Relaxed point defects in MgMoN2 (P63/mmc)

Each is one defect in a periodic cell, named by the atoms that it adds and removes. Nearby atoms may have rearranged, and its site needn't be the most stable one. Unless it was free, the lattice is the bulk crystal's, which may come from another functional.

N in place of one Mg atom (Mg23Mo24N49, charge -3), loosely relaxed in r2SCAN:
96
Lattice="8.687 5.0154 0 0 10.0309 0 0 0 10.833" pbc="T T T"
Mg 1.38 7.604 0.007
Mg 7.308 12.624 0.007
N 0.016 1.326 0.358
N 1.441 4.128 1.39
N 4.353 4.151 1.396
N 2.893 6.661 1.391
N 5.817 6.663 1.403
N 7.245 9.14 1.39
N 4.333 9.166 1.399
N 2.866 11.678 1.403
N 5.79 11.676 1.39
N 8.686 11.675 1.406
N 1.456 9.132 1.492
N 7.226 14.15 1.489
N 8.685 6.56 1.641
Mo -0.001 4.974 2.708
Mo 2.896 4.98 2.703
Mo 5.789 4.972 2.726
Mo 1.462 7.481 2.73
Mo 4.345 7.485 2.709
Mo 2.896 9.986 2.727
Mo 5.793 9.996 2.704
Mo 4.339 12.501 2.707
Mo 7.223 12.495 2.729
Mo 1.469 2.478 2.773
Mo 7.217 7.493 2.772
Mo 8.686 14.945 2.805
N 4.333 4.143 4.022
N 1.451 4.175 4.037
N 0 6.647 4.031
N 2.904 6.647 4.024
N 5.763 6.647 4.047
N 4.355 9.16 4.023
N 7.236 9.191 4.037
N 2.922 11.663 4.047
N 5.78 11.663 4.024
N 8.686 6.651 4.087
N 1.48 9.13 4.076
N 7.206 14.145 4.075
Mg 1.449 2.49 5.413
Mg 0.001 5.004 5.402
Mg 2.895 4.999 5.409
Mg 5.784 4.991 5.409
Mg 1.45 7.5 5.425
Mg 4.339 7.505 5.411
Mg 7.236 7.506 5.413
Mg 2.903 10.007 5.409
Mg 5.792 10.016 5.408
Mg 4.347 12.52 5.41
Mg 7.236 12.516 5.424
Mg 8.686 15.024 5.452
N 2.908 3.349 6.786
N 7.229 5.845 6.773
N 1.454 5.854 6.793
N 4.329 5.853 6.79
N 2.9 8.347 6.796
N -0.001 8.354 6.809
N 5.778 8.364 6.785
N 8.686 8.371 6.765
N 1.455 10.859 6.771
N 4.359 10.867 6.79
N 7.235 10.87 6.794
N 5.786 13.362 6.794
Mo 1.455 2.514 8.07
Mo 0 5.026 8.093
Mo 2.896 5.018 8.112
Mo 5.775 5.02 8.085
Mo 8.685 5.023 8.142
Mo 1.441 7.522 8.114
Mo 4.336 7.526 8.112
Mo 7.231 7.531 8.071
Mo 2.911 10.038 8.082
Mo 5.793 10.035 8.112
Mo 4.35 12.541 8.111
Mo 7.245 12.538 8.115
N 7.165 5.88 9.284
N 1.521 10.895 9.278
N 2.908 3.35 9.417
N 0 3.383 9.352
N 5.809 3.353 9.432
N 1.449 5.85 9.432
N 4.35 5.858 9.426
N 0.002 8.333 9.392
N 2.878 8.371 9.432
N 5.782 8.365 9.417
N 4.339 10.873 9.424
N 7.242 10.867 9.433
Mg 1.485 2.529 10.753
Mg 2.939 5.026 10.825
Mg 6.048 5.044 10.829
Mg 4.319 7.531 10.828
Mg 7.213 7.529 10.755
Mg 5.747 10.036 10.826
Mg 8.684 10.02 10.819
Mg 2.609 10.065 10.83
Mg 4.367 12.538 10.827

N in place of one Mo atom (Mg24Mo23N49, charge -1), loosely relaxed in r2SCAN:
96
Lattice="8.687 5.0154 0 0 10.0309 0 0 0 10.833" pbc="T T T"
Mg 1.475 2.49 -0.001
Mg 0.007 5.008 0.011
Mg 2.902 5.007 -0.001
Mg 5.783 5.044 -0.001
Mg 1.477 7.507 0.008
Mg 4.337 7.526 0.007
Mg 0.111 9.966 0.015
Mg 2.924 10.012 0.008
Mg 4.352 12.534 0.011
N 2.863 1.662 1.401
N 1.428 4.153 1.402
N 4.344 4.176 1.405
N 7.264 4.363 1.412
N 8.54 6.571 1.412
N 2.917 6.654 1.396
N 5.764 6.702 1.411
N 1.575 9.12 1.374
N 4.382 9.191 1.396
N 7.241 9.194 1.404
N 5.802 11.732 1.401
N 8.679 11.735 1.402
N 7.991 5.417 2.156
Mo 1.429 2.519 2.744
Mo 4.317 2.497 2.708
Mo 2.89 5.004 2.702
Mo 5.754 5.001 2.744
Mo 1.498 7.534 2.698
Mo 4.356 7.514 2.711
Mo 7.232 7.561 2.745
Mo 2.91 9.981 2.698
Mo 5.799 10.039 2.701
Mo 8.681 10.057 2.708
Mo 7.216 12.546 2.746
N 2.871 1.662 4.018
N 1.459 4.209 4.006
N 4.304 4.172 4.007
N 2.921 6.656 4.012
N 5.806 6.677 4.045
N 1.661 9.071 4.023
N 4.382 9.187 4.012
N 7.225 9.23 4.009
N 5.772 11.676 4.007
N 8.682 11.728 4.018
N 6.995 4.042 4.088
Mg 8.679 5.019 4.059
N 8.683 6.966 4.088
Mg 0.003 5.01 5.425
Mg 2.899 5.018 5.424
Mg 4.346 7.521 5.423
Mg 1.427 7.573 5.437
Mg 2.842 10.023 5.437
Mg 5.79 10.025 5.424
Mg 4.348 12.537 5.425
Mg 1.42 2.466 5.463
Mg 5.851 5.004 5.474
Mg 7.279 7.475 5.474
Mg 7.261 12.583 5.464
N 2.905 3.339 6.826
N 1.454 5.845 6.824
N 4.352 5.843 6.825
N 2.912 8.349 6.835
N 5.803 8.354 6.826
N 4.352 10.863 6.824
N 7.247 10.86 6.827
N 0.01 3.351 6.857
N 7.219 5.862 6.863
N 0.008 8.321 6.858
N 1.484 10.878 6.858
N 5.789 13.361 6.857
Mo 1.46 2.501 8.15
Mo 0.009 5.009 8.147
Mo 2.904 5.009 8.135
Mo 1.456 7.514 8.142
Mo 4.355 7.515 8.134
Mo 0.007 10.026 8.083
Mo 2.907 10.027 8.142
Mo 5.8 10.025 8.135
Mo 4.353 12.532 8.147
Mo 5.799 5.012 8.152
Mo 7.246 7.516 8.152
Mo 7.25 12.53 8.15
N 7.255 5.841 9.442
N 2.915 8.348 9.441
N 0.012 8.357 9.446
N 1.455 10.856 9.446
N 0.01 3.331 9.475
N 2.908 3.34 9.457
N 1.458 5.842 9.454
N 4.347 5.85 9.451
N 5.793 8.355 9.451
N 4.356 10.861 9.454
N 7.248 10.856 9.457
N 5.806 13.371 9.475
Mg 7.208 7.515 10.832
Mg 5.801 10.028 10.832
Mg 7.267 12.523 10.832

N in place of one Mo atom (Mg24Mo23N49, charge -3), loosely relaxed in r2SCAN:
96
Lattice="8.687 5.0154 0 0 10.0309 0 0 0 10.833" pbc="T T T"
N 8.686 7.034 1.234
N 4.305 4.142 1.385
N 7.039 4.067 1.377
N 1.473 4.225 1.38
N 5.83 6.631 1.38
N 2.933 6.658 1.384
N 1.652 9.081 1.374
N 4.381 9.161 1.382
N 7.214 9.242 1.379
N 2.853 11.645 1.38
N 5.754 11.676 1.376
N 8.685 11.724 1.374
Mg 0.002 0.058 1.617
Mo 1.401 2.572 2.668
Mo 5.769 4.929 2.706
Mo 2.905 5.013 2.688
Mo 0.001 5.059 2.683
Mo 1.48 7.505 2.707
Mo 4.394 7.482 2.691
Mo 7.285 7.59 2.67
Mo 2.919 9.941 2.705
Mo 5.784 10.032 2.689
Mo 4.292 12.499 2.691
Mo 7.205 12.523 2.707
N 8.683 5.89 3.42
N 4.301 4.141 4.003
N 1.463 4.22 3.996
N 2.943 6.643 4.003
N 5.839 6.658 4.005
N 4.392 9.161 4.006
N 7.227 9.238 3.996
N 2.846 11.672 4.004
N 5.745 11.662 4.009
N 8.686 11.702 4.02
N 8.686 7.059 4.095
N 1.627 9.06 4.054
N 7.065 14.078 4.053
Mg 0.002 9.839 5.194
Mg 1.496 2.532 5.422
Mg 0.001 5.015 5.38
Mg 2.912 5.009 5.391
Mg 5.802 4.985 5.391
Mg 1.48 7.484 5.391
Mg 4.348 7.506 5.382
Mg 7.192 7.549 5.422
Mg 2.888 10 5.39
Mg 5.776 10.026 5.391
Mg 4.341 12.521 5.384
Mg 7.208 12.5 5.393
N 2.906 3.34 6.784
N 0.001 3.357 6.777
N 1.457 5.836 6.782
N 4.347 5.841 6.782
N 7.254 5.834 6.764
N 0 8.341 6.777
N 2.914 8.333 6.795
N 5.783 8.356 6.783
N 1.433 10.848 6.764
N 4.341 10.856 6.782
N 7.232 10.852 6.782
N 5.774 13.351 6.794
Mo 1.449 2.497 8.08
Mo 0 5.011 8.091
Mo 2.901 5.005 8.102
Mo 5.794 5.007 8.087
Mo 1.447 7.509 8.091
Mo 4.35 7.511 8.101
Mo 7.24 7.514 8.08
Mo 2.894 10.021 8.085
Mo 5.788 10.021 8.102
Mo 4.341 12.525 8.102
Mo 7.239 12.525 8.092
Mo 8.685 15.035 8.116
N 2.896 3.333 9.413
N 0.003 3.354 9.367
N 1.451 5.843 9.414
N 4.353 5.839 9.414
N 7.216 5.857 9.354
N 0.001 8.317 9.365
N 2.903 8.343 9.4
N 5.795 8.348 9.413
N 1.473 10.87 9.353
N 4.336 10.852 9.415
N 7.239 10.858 9.414
N 5.787 13.36 9.401
Mg 1.423 2.455 10.763
Mg 0 5.001 10.819
Mg 2.907 5.016 10.815
Mg 5.877 4.997 10.804
Mg 4.348 7.51 10.827
Mg 7.264 7.473 10.762
Mg 1.414 7.585 10.816
Mg 2.812 10.01 10.802
Mg 5.781 10.031 10.816
Mg 4.34 12.523 10.825
Mg 7.272 12.6 10.816

N in place of one Mo atom (Mg24Mo23N49, charge -5), loosely relaxed in r2SCAN:
96
Lattice="8.687 5.0154 0 0 10.0309 0 0 0 10.833" pbc="T T T"
Mg 5.912 5 -0.001
Mg 7.312 7.416 0.004
N 1.473 4.242 1.308
N 0.004 6.699 1.346
N 2.921 6.682 1.346
N 1.601 9.111 1.347
N 4.368 9.171 1.345
N 7.228 9.231 1.335
N 2.911 11.69 1.334
N 5.776 11.67 1.336
N 0.025 1.871 1.388
N 4.326 4.167 1.351
N 5.827 6.642 1.385
N 7.087 14.121 1.411
Mg 0.047 10.004 2.196
Mo 1.531 2.612 2.63
Mo 5.759 4.928 2.705
Mo -0.001 5.046 2.657
Mo 2.907 5.041 2.66
Mo 1.468 7.518 2.677
Mo 4.358 7.503 2.675
Mo 7.286 7.61 2.705
Mo 2.921 10.017 2.676
Mo 5.784 10.02 2.662
Mo 4.335 12.51 2.666
Mo 7.202 12.485 2.688
N 8.12 5.992 3.828
N 0.143 2.142 4.037
N 1.492 4.246 3.983
N 4.297 4.158 3.994
N 0.006 6.673 4.002
N 2.916 6.674 3.991
N 5.733 6.705 4.005
N 1.536 9.13 4.035
N 4.367 9.176 3.992
N 7.22 9.25 3.996
N 5.756 11.633 3.998
N 2.909 11.704 3.993
N 7.015 13.995 4.039
Mg 8.675 14.825 5.244
Mg 1.475 7.5 5.349
Mg 2.876 10.007 5.344
Mg 1.53 2.542 5.392
Mg 0.007 4.984 5.354
Mg 2.922 5.025 5.362
Mg 5.83 5.001 5.363
Mg 7.268 7.444 5.373
Mg 4.347 7.518 5.364
Mg 5.78 9.992 5.368
Mg 4.367 12.525 5.356
Mg 7.207 12.463 5.37
N 0.003 3.343 6.786
N 2.912 3.338 6.773
N 1.457 5.832 6.767
N 4.352 5.836 6.773
N 7.242 5.824 6.8
N 2.912 8.335 6.774
N 5.798 8.337 6.774
N 4.346 10.85 6.768
N 7.236 10.838 6.772
N 1.436 10.851 6.758
N 5.78 13.348 6.788
N 8.682 13.345 6.773
Mo 1.451 2.492 8.079
Mo 0.003 4.999 8.086
Mo 2.903 5.002 8.088
Mo 5.794 4.998 8.09
Mo 1.448 7.504 8.073
Mo 4.347 7.505 8.089
Mo 7.241 7.507 8.09
Mo 0.004 10.016 8.121
Mo 2.896 10.019 8.07
Mo 5.793 10.01 8.089
Mo 4.346 12.522 8.089
Mo 7.242 12.514 8.083
N 0.003 8.306 9.349
N 1.484 10.87 9.345
N 0.006 3.331 9.39
N 2.898 3.327 9.4
N 1.454 5.846 9.391
N 4.354 5.837 9.405
N 7.216 5.852 9.363
N 2.902 8.344 9.38
N 5.798 8.337 9.405
N 4.341 10.848 9.394
N 7.244 10.854 9.399
N 5.796 13.354 9.4
Mg 1.392 2.412 10.804
Mg 0.005 5.016 10.807
Mg 2.906 5.018 10.802
Mg 4.361 7.511 10.821
Mg 1.409 7.619 10.811
Mg 2.796 10.012 10.809
Mg 5.79 10.022 10.804
Mg 4.351 12.528 10.814
Mg 7.295 12.634 10.827

N in place of one Mo atom (Mg24Mo23N49, charge -7), loosely relaxed in r2SCAN:
96
Lattice="8.687 5.0154 0 0 10.0309 0 0 0 10.833" pbc="T T T"
Mg 0.024 4.978 0.027
Mg 2.922 5.03 0.016
Mg 5.858 4.993 0.004
Mg 4.347 7.522 0.013
Mg 7.292 7.476 0.003
Mg 1.429 7.58 0.011
Mg 2.837 10.019 0.011
Mg 5.792 10.002 0.017
Mg 4.386 12.536 0.027
N 0.11 2.025 1.254
Mg 8.634 5.048 1.26
N 5.763 6.704 1.309
N 1.624 9.094 1.336
N 6.99 13.94 1.256
N 4.316 4.16 1.381
N 1.499 4.25 1.384
N 0.011 6.679 1.376
N 2.93 6.677 1.381
N 4.37 9.172 1.381
N 7.241 9.229 1.38
N 5.756 11.625 1.383
N 2.907 11.697 1.375
Mo 1.488 2.575 2.707
Mo 5.814 4.929 2.709
Mo 0.017 5.046 2.704
Mo 2.917 5.036 2.703
N 7.56 5.668 2.736
Mo 1.477 7.509 2.704
Mo 4.384 7.499 2.705
Mo 7.327 7.547 2.709
Mo 2.922 10.013 2.704
Mo 5.786 10.004 2.704
Mo 4.324 12.508 2.703
Mo 7.203 12.469 2.707
N 4.316 4.159 4.028
N 1.503 4.252 4.025
N 0.014 6.679 4.033
N 2.928 6.676 4.027
N 4.37 9.173 4.027
N 7.243 9.229 4.028
N 5.757 11.621 4.025
N 2.908 11.696 4.033
N 5.753 6.71 4.105
N 1.619 9.096 4.071
N 0.118 2.034 4.163
Mg 8.626 5.051 4.233
N 6.985 13.929 4.162
Mg 1.5 2.499 5.438
Mg 0.026 4.977 5.382
Mg 2.923 5.031 5.392
Mg 5.85 4.992 5.409
Mg 4.343 7.524 5.397
Mg 7.29 7.484 5.409
Mg 1.431 7.579 5.395
Mg 2.839 10.019 5.395
Mg 5.792 10.001 5.392
Mg 4.39 12.536 5.381
Mg 7.273 12.498 5.437
N 2.919 3.346 6.802
N 0.016 3.36 6.834
N 1.463 5.844 6.802
N 4.351 5.845 6.81
N 7.232 5.855 6.837
N 0.012 8.319 6.843
N 2.916 8.347 6.816
N 5.801 8.357 6.809
N 7.249 10.847 6.802
N 1.487 10.875 6.843
N 4.357 10.858 6.801
N 5.785 13.352 6.832
Mo 1.468 2.501 8.121
Mo 0.014 5.011 8.121
Mo 2.909 5.012 8.121
Mo 5.799 5.008 8.12
Mo 1.455 7.511 8.12
Mo 4.357 7.518 8.12
Mo 7.248 7.518 8.12
Mo 0.012 10.022 8.12
Mo 2.909 10.032 8.119
Mo 5.801 10.021 8.121
Mo 4.355 12.529 8.121
Mo 7.253 12.525 8.121
N 2.919 3.345 9.439
N 0.018 3.359 9.41
N 1.464 5.845 9.441
N 4.353 5.845 9.433
N 7.232 5.855 9.398
N 0.014 8.316 9.395
N 2.917 8.347 9.422
N 5.803 8.355 9.433
N 7.25 10.847 9.44
N 1.49 10.875 9.395
N 4.357 10.857 9.44
N 5.787 13.351 9.412
Mg 1.492 2.492 10.806
Mg 7.274 12.508 10.808

N in place of one Mo atom (Mg24Mo23N49, charge -2, atomic moments summing to 0.9 μB), loosely relaxed in r2SCAN:
96
Lattice="8.687 5.0154 0 0 10.0309 0 0 0 10.833" pbc="T T T"
N 8.685 7.049 1.226
N 4.309 4.146 1.392
N 1.471 4.231 1.383
N 5.831 6.627 1.383
N 2.937 6.658 1.39
N 1.652 9.066 1.376
N 4.377 9.162 1.387
N 7.213 9.246 1.383
N 2.852 11.642 1.383
N 5.75 11.674 1.389
N 8.684 11.748 1.393
N 7.037 14.083 1.378
Mg 0.002 0.074 1.551
Mo 1.395 2.573 2.665
Mo 5.769 4.937 2.708
Mo 2.904 5.01 2.69
Mo 1.516 7.515 2.713
Mo 4.397 7.484 2.692
Mo 7.291 7.588 2.666
Mo 2.921 9.953 2.707
Mo 5.782 10.026 2.691
Mo 8.686 10.08 2.685
Mo 4.29 12.5 2.692
Mo 7.172 12.532 2.712
N 0.005 0.865 3.4
N 4.304 4.145 3.998
N 1.46 4.221 3.994
N 2.948 6.641 4.001
N 5.84 6.653 4.002
N 4.389 9.162 4.004
N 7.228 9.236 3.993
N 2.845 11.668 4.001
N 5.741 11.66 4.002
N 8.686 11.723 4.01
N 8.686 7.039 4.089
N 1.636 9.044 4.056
N 7.056 14.065 4.056
Mg 0.002 9.84 5.204
Mg 1.493 2.529 5.427
Mg 0.001 5.016 5.386
Mg 2.911 5.006 5.399
Mg 5.8 4.984 5.403
Mg 1.48 7.481 5.409
Mg 4.35 7.505 5.391
Mg 7.194 7.546 5.427
Mg 2.89 9.998 5.401
Mg 5.777 10.022 5.4
Mg 4.339 12.52 5.393
Mg 7.208 12.498 5.408
N 2.907 3.34 6.784
N 0 3.356 6.775
N 1.456 5.837 6.783
N 4.346 5.84 6.784
N 7.254 5.832 6.764
N 0 8.343 6.779
N 2.914 8.333 6.796
N 5.782 8.354 6.784
N 1.433 10.847 6.764
N 4.342 10.855 6.784
N 7.232 10.852 6.783
N 5.774 13.349 6.796
Mo 1.448 2.498 8.079
Mo 0.001 5.01 8.09
Mo 2.899 5.005 8.103
Mo 5.794 5.005 8.088
Mo 1.447 7.51 8.093
Mo 4.347 7.509 8.103
Mo 7.24 7.514 8.079
Mo -0.001 10.021 8.117
Mo 2.894 10.021 8.087
Mo 5.789 10.02 8.103
Mo 4.341 12.525 8.103
Mo 7.241 12.526 8.094
N 2.896 3.333 9.414
N 0.002 3.355 9.365
N 1.45 5.844 9.416
N 4.352 5.838 9.416
N 7.217 5.857 9.355
N 0.001 8.321 9.366
N 2.903 8.343 9.402
N 5.794 8.348 9.413
N 1.472 10.871 9.355
N 4.338 10.853 9.415
N 7.24 10.858 9.416
N 5.787 13.358 9.402
Mg 1.424 2.462 10.751
Mg 0 5.002 10.814
Mg 2.907 5.015 10.809
Mg 5.876 4.996 10.795
Mg 4.349 7.509 10.82
Mg 7.262 7.479 10.751
Mg 1.413 7.582 10.801
Mg 2.813 10.009 10.794
Mg 5.781 10.03 10.81
Mg 4.338 12.523 10.819
Mg 7.274 12.598 10.801

N in place of one Mo atom (Mg24Mo23N49, charge -4, atomic moments summing to 0.8 μB), loosely relaxed in r2SCAN:
96
Lattice="8.687 5.0154 0 0 10.0309 0 0 0 10.833" pbc="T T T"
N 1.474 4.245 1.329
N 7.232 9.236 1.344
N 2.899 11.687 1.341
N 5.773 11.678 1.349
N 0.032 1.9 1.368
N 7.073 4.09 1.405
N 4.327 4.168 1.367
N 5.834 6.641 1.391
N 0.003 6.714 1.355
N 2.934 6.676 1.357
N 1.624 9.099 1.358
N 4.378 9.17 1.351
Mg 0.043 10.016 2.104
Mo 1.504 2.614 2.63
Mo 5.766 4.935 2.708
Mo 2.907 5.035 2.668
Mo 0.003 5.061 2.662
Mo 1.488 7.52 2.681
Mo 4.373 7.505 2.682
Mo 7.284 7.618 2.698
Mo 2.926 9.993 2.677
Mo 5.786 10.028 2.666
Mo 4.323 12.513 2.67
Mo 7.193 12.502 2.697
N 8.158 5.944 3.766
N 2.885 1.671 3.988
N 0.101 2.133 4.031
N 1.482 4.242 3.98
N 4.3 4.159 3.992
N 0.001 6.685 4.003
N 2.927 6.669 3.994
N 5.755 6.706 4.015
N 1.556 9.118 4.011
N 4.373 9.176 3.993
N 7.222 9.261 3.989
N 5.748 11.639 3.994
N 7.008 13.988 4.051
Mg 8.671 14.815 5.246
Mg 1.511 2.532 5.396
Mg 0.004 4.989 5.361
Mg 2.918 5.018 5.371
Mg 5.821 4.994 5.376
Mg 1.478 7.49 5.359
Mg 4.351 7.516 5.373
Mg 7.256 7.457 5.386
Mg 2.879 10.009 5.354
Mg 5.782 9.995 5.373
Mg 4.356 12.524 5.363
Mg 7.201 12.459 5.385
N 0.002 3.344 6.785
N 2.91 3.337 6.773
N 1.457 5.832 6.768
N 4.35 5.835 6.776
N 7.246 5.824 6.79
N 2.911 8.334 6.774
N 5.797 8.342 6.776
N 1.433 10.848 6.756
N 7.237 10.84 6.775
N 4.345 10.85 6.767
N 5.778 13.347 6.791
N 8.685 13.343 6.773
Mo 1.454 2.493 8.077
Mo 0.005 5.001 8.087
Mo 2.901 5.001 8.091
Mo 5.794 5.002 8.089
Mo 1.45 7.503 8.077
Mo 4.351 7.506 8.09
Mo 7.24 7.505 8.089
Mo 0.001 10.012 8.121
Mo 2.897 10.017 8.07
Mo 5.793 10.012 8.09
Mo 4.345 12.52 8.092
Mo 7.242 12.517 8.087
N 1.482 10.867 9.343
N 0.007 3.334 9.387
N 2.899 3.328 9.402
N 1.454 5.844 9.398
N 4.354 5.836 9.408
N 7.217 5.852 9.361
N 0.006 8.307 9.352
N 2.904 8.342 9.384
N 5.8 8.34 9.407
N 4.341 10.847 9.398
N 7.245 10.854 9.402
N 5.794 13.357 9.399
Mg 1.401 2.413 10.783
Mg 0.004 5.017 10.805
Mg 2.907 5.018 10.803
Mg 5.903 5.002 10.823
Mg 7.31 7.422 10.819
Mg 4.363 7.511 10.819
Mg 1.413 7.609 10.805
Mg 2.807 10.013 10.8
Mg 5.794 10.025 10.802
Mg 4.349 12.528 10.813
Mg 7.293 12.632 10.82

N in place of one Mo atom (Mg24Mo23N49, charge -6, atomic moments summing to 0.8 μB), loosely relaxed in r2SCAN:
96
Lattice="8.687 5.0154 0 0 10.0309 0 0 0 10.833" pbc="T T T"
Mg 0.024 4.983 0.024
Mg 2.924 5.028 0.012
Mg 5.854 4.99 0
Mg 4.351 7.519 0.008
Mg 7.293 7.482 -0.001
Mg 1.428 7.578 0.006
Mg 2.838 10.021 0.006
Mg 5.794 10.001 0.012
Mg 4.383 12.534 0.023
Mg 8.624 5.053 1.235
N 0.119 2.031 1.265
N 5.764 6.703 1.312
N 6.989 13.928 1.266
N 4.316 4.158 1.383
N 1.499 4.255 1.394
N 0.01 6.69 1.381
N 2.933 6.674 1.383
N 1.621 9.095 1.366
N 4.374 9.17 1.383
N 7.244 9.23 1.382
N 5.752 11.622 1.393
N 2.898 11.693 1.381
Mo 1.474 2.581 2.707
Mo 5.813 4.931 2.708
Mo 2.923 5.033 2.704
Mo 0.014 5.052 2.704
N 7.562 5.666 2.731
Mo 1.496 7.517 2.704
Mo 4.387 7.498 2.705
Mo 7.324 7.547 2.708
Mo 2.925 9.992 2.704
Mo 5.79 9.999 2.704
Mo 4.319 12.508 2.704
Mo 7.188 12.478 2.707
N 4.318 4.156 4.027
N 1.502 4.256 4.016
N 0.011 6.69 4.029
N 2.933 6.674 4.025
N 1.616 9.098 4.041
N 4.374 9.17 4.025
N 7.246 9.229 4.028
N 5.753 11.618 4.017
N 2.899 11.692 4.029
N 0.125 2.038 4.15
N 5.755 6.708 4.101
N 6.985 13.919 4.149
Mg 8.619 5.056 4.242
Mg 1.5 2.501 5.445
Mg 0.025 4.982 5.386
Mg 2.924 5.03 5.397
Mg 5.848 4.989 5.411
Mg 4.348 7.521 5.402
Mg 7.29 7.488 5.411
Mg 1.429 7.577 5.401
Mg 2.84 10.021 5.401
Mg 5.793 10 5.397
Mg 4.385 12.533 5.386
Mg 7.271 12.498 5.445
N 2.919 3.345 6.803
N 0.018 3.36 6.832
N 1.463 5.845 6.802
N 4.352 5.844 6.81
N 7.234 5.855 6.834
N 0.013 8.322 6.843
N 2.914 8.349 6.814
N 5.802 8.356 6.81
N 7.25 10.846 6.803
N 1.486 10.875 6.843
N 4.357 10.858 6.801
N 5.786 13.352 6.832
Mo 1.468 2.503 8.121
Mo 0.015 5.009 8.122
Mo 2.91 5.011 8.121
Mo 5.801 5.008 8.12
Mo 1.454 7.511 8.12
Mo 4.356 7.516 8.121
Mo 7.25 7.519 8.12
Mo 0.013 10.023 8.12
Mo 2.91 10.032 8.12
Mo 5.802 10.021 8.121
Mo 4.356 12.529 8.122
Mo 7.253 12.524 8.121
N 2.919 3.344 9.44
N 0.02 3.358 9.411
N 1.463 5.845 9.441
N 4.353 5.844 9.432
N 7.233 5.855 9.402
N 0.014 8.32 9.396
N 2.915 8.348 9.426
N 5.803 8.355 9.432
N 7.251 10.846 9.439
N 1.489 10.874 9.396
N 4.357 10.857 9.441
N 5.788 13.351 9.412
Mg 1.493 2.495 10.8
Mg 7.273 12.506 10.8

Mg in place of one N atom (Mg25Mo24N47, charge +1), loosely relaxed in r2SCAN:
96
Lattice="8.687 5.0154 0 0 10.0309 0 0 0 10.833" pbc="T T T"
Mg 4.339 2.514 0.004
Mg 5.71 5.022 0.023
Mg 2.953 5.165 0.022
Mg 1.441 7.524 0.004
Mg 4.367 7.535 0.009
Mg 5.794 10.004 0.009
Mg 8.64 10.099 0.023
Mg 7.14 12.414 0.021
Mg 1.028 1.08 0.869
N 2.864 1.726 1.375
N 4.311 4.198 1.411
N 1.453 4.3 1.42
N 2.895 6.733 1.41
N 5.808 6.684 1.391
N 1.383 9.196 1.372
N 4.335 9.201 1.406
N 7.251 9.18 1.392
N 5.753 11.681 1.41
N 8.655 11.721 1.41
N 7.138 14.145 1.419
Mo 4.315 2.512 2.719
Mo 5.763 5.012 2.723
Mo 2.889 5.065 2.731
Mo 1.428 7.546 2.719
Mo 4.345 7.541 2.714
Mo 7.271 7.502 2.691
Mo 2.872 10.044 2.724
Mo 5.779 10.021 2.715
Mo 8.675 10.058 2.724
Mo 7.195 12.52 2.731
Mo 1.443 2.627 2.77
Mo 8.579 4.959 2.769
N 4.323 4.187 4.032
N 2.891 6.721 4.028
N 5.794 6.7 4.021
N 8.68 6.689 4.036
N 1.45 9.201 4.038
N 4.332 9.203 4.017
N 7.229 9.186 4.022
N 2.892 11.696 4.038
N 5.761 11.69 4.028
N 8.67 11.717 4.033
N 1.436 4.248 4.061
N 7.174 4.155 4.061
Mg 1.44 2.507 5.437
Mg 4.33 2.507 5.415
Mg 2.889 5.027 5.425
Mg 5.777 5.019 5.426
Mg 8.683 5.021 5.436
Mg 1.442 7.536 5.416
Mg 4.341 7.531 5.416
Mg 7.239 7.523 5.407
Mg 2.891 10.033 5.426
Mg 5.784 10.03 5.416
Mg 8.677 10.04 5.425
Mg 7.225 12.537 5.425
N 0 3.341 6.828
N 2.897 3.345 6.819
N 5.787 3.343 6.821
N 1.447 5.856 6.821
N 4.345 5.86 6.817
N 7.241 5.85 6.828
N -0.001 8.356 6.82
N 2.896 8.367 6.827
N 5.791 8.359 6.818
N 4.336 10.863 6.826
N 7.234 10.86 6.818
N 1.446 0.836 6.852
Mo 1.451 2.508 8.136
Mo 0.001 5.014 8.13
Mo 2.902 5.026 8.119
Mo 5.79 5.016 8.13
Mo 1.453 7.513 8.122
Mo 4.345 7.529 8.125
Mo 7.237 7.522 8.127
Mo 0.001 10.027 8.136
Mo 2.889 10.034 8.146
Mo 5.786 10.028 8.125
Mo 4.355 12.54 8.123
Mo 7.232 12.527 8.118
N 2.961 3.389 9.401
N 1.453 5.845 9.443
N 7.225 5.844 9.446
N 4.348 5.867 9.431
N 2.899 8.348 9.436
N 5.785 8.363 9.435
N 8.684 8.373 9.445
N 4.354 10.87 9.436
N 7.229 10.854 9.431
N 8.68 13.293 9.4
N 5.799 13.373 9.443
N 1.413 0.856 9.544
Mg 1.584 3.026 10.72
Mg 8.312 14.668 10.722
Mg 7.212 7.536 10.802
Mg 3.023 9.957 10.793
